Relaxed structures: Sb(0001) on Al-ended V2AlC(0001) (211 MAX structure)

The metal film is strained to fit the substrate, and the learned potential PET-MAD placed it. DFT then relaxed the substrate's upper half and the film's two nearest planes, with the rest of the film rigid.

The substrate's slab alone (32 Al, 32 C and 64 V atoms), relaxed in r2SCAN+rVV10:
128
Lattice="11.5199 0 0 5.76 9.9765 0 0 0 33.3864" pbc="T T F"
V 2.878 1.665 5.5
V 5.758 1.665 5.5
V 8.637 1.665 5.5
V 11.518 1.665 5.5
V 4.318 4.159 5.5
V 7.198 4.159 5.5
V 10.078 4.159 5.5
V 12.957 4.159 5.5
V 5.758 6.653 5.5
V 8.637 6.653 5.5
V 11.518 6.653 5.5
V 14.398 6.653 5.5
V 7.198 9.148 5.5
V 10.078 9.148 5.5
V 12.957 9.148 5.5
V 15.838 9.148 5.5
C 2.878 0.002 6.545
C 5.758 0.002 6.545
C 8.638 0.002 6.545
C 11.518 0.002 6.545
C 4.318 2.496 6.545
C 7.198 2.496 6.545
C 10.078 2.496 6.545
C 12.958 2.496 6.545
C 5.758 4.99 6.545
C 8.638 4.99 6.545
C 11.518 4.99 6.545
C 14.398 4.99 6.545
C 7.198 7.484 6.545
C 10.078 7.484 6.545
C 12.958 7.484 6.545
C 15.838 7.484 6.545
V 1.438 0.833 7.694
V 4.318 0.833 7.694
V 7.198 0.833 7.694
V 10.078 0.833 7.694
V 2.878 3.327 7.694
V 5.758 3.327 7.694
V 8.638 3.327 7.694
V 11.518 3.327 7.694
V 4.318 5.821 7.694
V 7.198 5.821 7.694
V 10.078 5.821 7.694
V 12.958 5.821 7.694
V 5.758 8.315 7.694
V 8.638 8.315 7.694
V 11.518 8.315 7.694
V 14.398 8.315 7.694
Al 2.88 1.663 9.853
Al 5.76 1.663 9.853
Al 8.64 1.663 9.853
Al 11.52 1.663 9.853
Al 4.32 4.157 9.853
Al 7.2 4.157 9.853
Al 10.08 4.157 9.853
Al 12.96 4.157 9.853
Al 5.76 6.651 9.853
Al 8.64 6.651 9.853
Al 11.52 6.651 9.853
Al 14.4 6.651 9.853
Al 7.2 9.145 9.853
Al 10.08 9.145 9.853
Al 12.96 9.145 9.853
Al 15.84 9.145 9.853
V 1.44 0.831 12.003
V 4.32 0.831 12.003
V 7.2 0.831 12.003
V 10.08 0.831 12.003
V 2.88 3.326 12.003
V 5.76 3.326 12.003
V 8.64 3.326 12.003
V 11.52 3.326 12.003
V 4.32 5.82 12.003
V 7.2 5.82 12.003
V 10.08 5.82 12.003
V 12.96 5.82 12.003
V 5.76 8.314 12.003
V 8.64 8.314 12.003
V 11.52 8.314 12.003
V 14.4 8.314 12.003
C 0 0 13.129
C 2.88 0 13.129
C 5.76 0 13.129
C 8.64 0 13.129
C 1.44 2.494 13.129
C 4.32 2.494 13.129
C 7.2 2.494 13.129
C 10.08 2.494 13.129
C 2.88 4.988 13.129
C 5.76 4.988 13.129
C 8.64 4.988 13.129
C 11.52 4.988 13.129
C 4.32 7.482 13.129
C 7.2 7.482 13.129
C 10.08 7.482 13.129
C 12.96 7.482 13.129
V 2.88 1.663 14.257
V 5.76 1.663 14.257
V 8.639 1.663 14.257
V 11.52 1.663 14.257
V 4.32 4.157 14.257
V 7.2 4.157 14.257
V 10.079 4.157 14.257
V 12.96 4.157 14.257
V 5.76 6.651 14.257
V 8.639 6.651 14.257
V 11.52 6.651 14.257
V 14.399 6.651 14.257
V 7.2 9.145 14.257
V 10.079 9.145 14.257
V 12.96 9.145 14.257
V 15.84 9.145 14.257
Al 1.441 0.833 16.409
Al 4.321 0.833 16.409
Al 7.201 0.833 16.409
Al 10.081 0.833 16.409
Al 2.881 3.327 16.409
Al 5.761 3.327 16.409
Al 8.641 3.327 16.409
Al 11.521 3.327 16.409
Al 4.321 5.821 16.409
Al 7.201 5.821 16.409
Al 10.081 5.821 16.409
Al 12.961 5.821 16.409
Al 5.761 8.315 16.409
Al 8.641 8.315 16.409
Al 11.521 8.315 16.409
Al 14.401 8.315 16.409

The strained film alone (42 Sb atoms), relaxed in r2SCAN+rVV10:
42
Lattice="11.5199 0 0 5.76 9.9765 0 0 0 33.3864" pbc="T T F"
Sb 7.248 0.793 18.698
Sb 11.362 2.218 18.698
Sb 3.957 3.643 18.698
Sb 8.071 5.069 18.698
Sb 12.185 6.494 18.698
Sb 4.779 7.919 18.698
Sb 8.894 9.344 18.698
Sb 9.717 0.318 20.198
Sb 2.311 1.743 20.198
Sb 6.425 3.169 20.198
Sb 10.539 4.594 20.198
Sb 14.654 6.019 20.198
Sb 7.248 7.444 20.198
Sb 11.362 8.87 20.198
Sb 4.777 1.266 22.489
Sb 8.892 2.691 22.489
Sb 13.006 4.117 22.489
Sb 5.6 5.542 22.489
Sb 9.715 6.967 22.489
Sb 13.829 8.392 22.489
Sb 6.423 9.818 22.489
Sb 7.246 0.791 23.999
Sb 11.36 2.216 23.999
Sb 3.955 3.642 23.999
Sb 8.069 5.067 23.999
Sb 12.183 6.492 23.999
Sb 4.778 7.917 23.999
Sb 8.892 9.343 23.999
Sb 9.715 0.316 26.27
Sb 2.309 1.741 26.27
Sb 6.423 3.167 26.27
Sb 10.537 4.592 26.27
Sb 14.652 6.017 26.27
Sb 7.246 7.442 26.27
Sb 11.36 8.867 26.27
Sb 4.777 1.266 27.781
Sb 8.892 2.691 27.781
Sb 13.006 4.117 27.781
Sb 5.6 5.542 27.781
Sb 9.715 6.967 27.781
Sb 13.829 8.392 27.781
Sb 6.423 9.818 27.781
